Relaxed point defects in Ba3SnO4 (Pmn21)

Each is one defect in a periodic cell, named by the atoms that it adds and removes. Nearby atoms may have rearranged, and its site needn't be the most stable one. Unless it was free, the lattice is the bulk crystal's, which may come from another functional.

One interstitial Al atom (AlBa24O32Sn8, charge +2, atomic moments summing to 0.5 μB), loosely relaxed in r2SCAN:
65
Lattice="0 0 -11.1465 10.4525 0 -5.5732 0 -11.1224 -5.5732" pbc="T T T"
O 10.376 -10.592 -19.783
Ba 8.029 -9.501 -19.571
O 10.436 -1.741 -17.516
Sn 5.749 -9.171 -17.207
O 5.283 -6.23 -16.725
Ba 10.386 -4.409 -16.739
O 7.71 -9.84 -16.629
Ba 7.974 -6.88 -16.634
O 7.637 -4.171 -16.605
O 2.499 -9.829 -16.532
Ba 10.363 -9.737 -16.412
Al 3.959 -10.531 -15.85
O 5.043 -9.296 -15.172
O 5.262 -4.055 -14.598
O 10.436 -4.996 -14.053
Ba 5.132 -6.881 -13.973
Ba 2.634 -4.234 -13.955
Ba 5.319 -1.359 -13.968
O 10.431 -10.511 -13.862
Ba 7.699 -9.708 -13.907
Sn 0.153 -6.965 -13.945
O 7.631 -6.955 -13.867
Ba 7.847 -4.291 -13.851
O 2.406 -6.913 -13.847
O 7.99 -1.376 -13.837
Sn 10.132 -1.444 -13.823
Ba 2.227 -9.628 -13.546
O 0.077 -7.141 -11.896
O 10.349 -1.324 -11.798
O 4.984 -0.139 -11.551
O 5.25 -6.151 -11.327
Ba 10.44 -9.777 -11.243
Ba 7.827 -6.977 -11.155
Ba 10.374 -4.278 -11.17
Ba 2.472 -1.808 -11.223
Sn 5.443 -9.83 -11.133
O 7.66 -9.821 -11.104
Ba 2.706 -6.999 -11.062
Sn 5.422 -4.135 -11.065
O 2.389 -4.359 -10.969
O 7.608 -4.2 -11.043
Ba 7.728 -1.357 -11.005
O 2.415 -9.886 -10.929
O 5.336 -9.548 -9.129
O 3.387 -0.556 -9.085
O 5.24 -4.173 -9.023
Ba 5.27 -6.841 -8.353
Ba 2.787 -9.77 -8.255
Sn 0.211 -7.023 -8.313
O 2.424 -6.877 -8.26
O 7.815 -6.782 -8.332
Ba 2.566 -4.272 -8.283
Ba 7.956 -4.173 -8.33
O 7.611 -1.272 -8.308
Ba 5.245 -1.737 -7.936
O 0.023 -7.058 -6.277
Ba 7.966 -1.419 -5.56
Ba 2.686 -7.038 -5.505
O 2.374 -4.179 -5.491
Sn 5.437 -4.197 -5.49
Ba 2.548 -1.429 -5.414
O 5.253 -0.753 -5.437
O 0.04 -4.936 -2.919
Sn 0.145 -1.425 -2.807
O 2.461 -1.392 -2.761

One interstitial Al atom (AlBa48O64Sn16, atomic moments summing to 0.5 μB), relaxed in r2SCAN:
129
Lattice="10.4525 -11.1224 0 -10.4525 -11.1224 0 10.4525 0 -11.1465" pbc="T T T"
Ba 13.124 -18.142 -11.092
O 7.672 -15.372 -11.145
Ba 10.398 -15.344 -11.116
Sn 15.929 -15.282 -11.069
Ba 2.65 -12.535 -11.133
Ba 7.839 -12.494 -11.125
Ba 13.086 -12.496 -11.05
Ba 18.328 -12.539 -11.121
O 7.659 -9.783 -11.061
Ba 10.413 -9.762 -11.127
O 5.272 -6.194 -11.091
O 12.907 -4.2 -11.071
O 12.852 -15.318 -10.97
O 12.885 -9.76 -11.045
O 18.102 -9.763 -11.041
O 2.41 -9.744 -11.039
Ba 7.92 -6.938 -11.041
O 7.69 -4.205 -11.042
O 5.302 -15.032 -9.246
O 15.708 -9.765 -9.111
O 5.256 -9.49 -9.136
Ba 5.123 -18.217 -8.981
O 5.309 -3.989 -9.034
O 10.491 -16.008 -8.477
O 10.453 -10.47 -8.502
O 0.04 -10.445 -8.455
O 10.571 -4.897 -8.489
Sn 10.64 -18.044 -8.363
Ba 2.774 -15.325 -8.399
Ba 7.948 -15.114 -8.437
Sn 0.217 -12.501 -8.379
Ba 5.139 -12.405 -8.419
O 12.942 -6.952 -8.368
O 2.337 -6.926 -8.375
Ba 7.834 -20.867 -8.296
Ba 13.115 -15.266 -8.314
Sn 10.604 -12.504 -8.324
O 12.835 -12.47 -8.25
Ba 15.657 -12.472 -8.31
O 2.41 -12.447 -8.281
Ba 2.713 -9.686 -8.35
Ba 7.799 -9.71 -8.274
Ba 13.082 -9.745 -8.333
Sn 10.705 -6.94 -8.345
Ba 5.231 -6.816 -8.34
Ba 7.965 -4.101 -8.301
O 7.606 -12.435 -8.25
O 7.694 -6.822 -8.242
O 7.674 -1.214 -8.237
O 7.138 -17.555 -7.676
Sn 5.824 -16.486 -6.391
O 0.037 -12.667 -6.34
O 10.397 -12.587 -6.288
O 0.115 -7.068 -6.335
O 10.607 -6.991 -6.296
O 5.267 -6.005 -5.77
Ba -0.014 -9.785 -5.677
Sn 5.419 -9.66 -5.664
Sn 5.439 -20.862 -5.566
Ba 2.826 -18.233 -5.593
O 7.695 -15.565 -5.628
Ba 0.132 -15.355 -5.614
Ba 10.381 -15.244 -5.591
Ba 7.597 -12.532 -5.569
Ba 10.391 -9.807 -5.612
Ba 2.652 -6.922 -5.584
Ba 7.896 -6.94 -5.579
Sn 5.504 -4.021 -5.597
O 5.268 -0.697 -5.608
O 4.967 -13.225 -5.472
Ba -2.531 -12.5 -5.51
Ba 13.089 -12.509 -5.527
Ba 2.589 -12.231 -5.533
O -2.767 -9.785 -5.483
O 7.731 -9.77 -5.479
O 12.877 -9.739 -5.456
O 2.424 -9.586 -5.476
O 7.804 -4.161 -5.51
O 2.421 -4.123 -5.498
O 2.749 -15.136 -5.344
Ba 8.172 -18.245 -5.21
O 5.573 -18.004 -5.095
Al 4.461 -14.812 -5.025
O 5.192 -9.922 -3.575
O 5.302 -4.026 -3.559
O -5.191 -9.677 -3.517
O 4.951 -15.234 -3.404
Ba 5.176 -6.934 -3.086
O 0.008 -16.108 -3.027
O 0.026 -10.503 -3.011
Ba 7.702 -15.309 -2.865
O 10.453 -10.504 -2.914
O -0.028 -4.903 -2.926
Ba 2.628 -20.868 -2.772
Sn 0.237 -18.135 -2.812
Ba -2.538 -15.223 -2.815
Sn 0.204 -12.524 -2.754
Sn 10.622 -12.536 -2.784
Ba -5.255 -12.437 -2.846
Ba 7.828 -9.793 -2.822
Ba 2.632 -9.693 -2.757
Sn 0.186 -6.931 -2.767
O 2.42 -6.871 -2.754
Ba 2.675 -4.142 -2.807
O 2.42 -18.04 -2.717
Ba 5.132 -12.488 -2.707
O 7.643 -12.526 -2.68
Ba -2.573 -9.755 -2.725
O 7.61 -6.941 -2.73
O 2.427 -1.349 -2.697
Ba 5.197 -18.121 -2.625
O -2.781 -12.447 -2.647
O 2.394 -12.438 -2.647
Ba 2.507 -15.31 -2.5
O -2.728 -6.894 -2.536
O 0.037 -18.115 -0.75
O 0.017 -12.564 -0.707
O 0.066 -7.034 -0.729
O 0.029 -1.466 -0.735
O 5.227 -6.097 -0.355
Ba -2.616 -18.08 -0.245
Sn -5.001 -15.192 -0.137
O 5.254 -11.809 -0.088
O -5.22 -11.721 -0.07
Ba 2.607 -6.94 -0.085
Ba -0.029 -4.182 -0.083
Ba -0.054 -20.913 -0.036
Sn 5.44 -9.787 -0.01
Sn -5.01 -9.686 -0.011
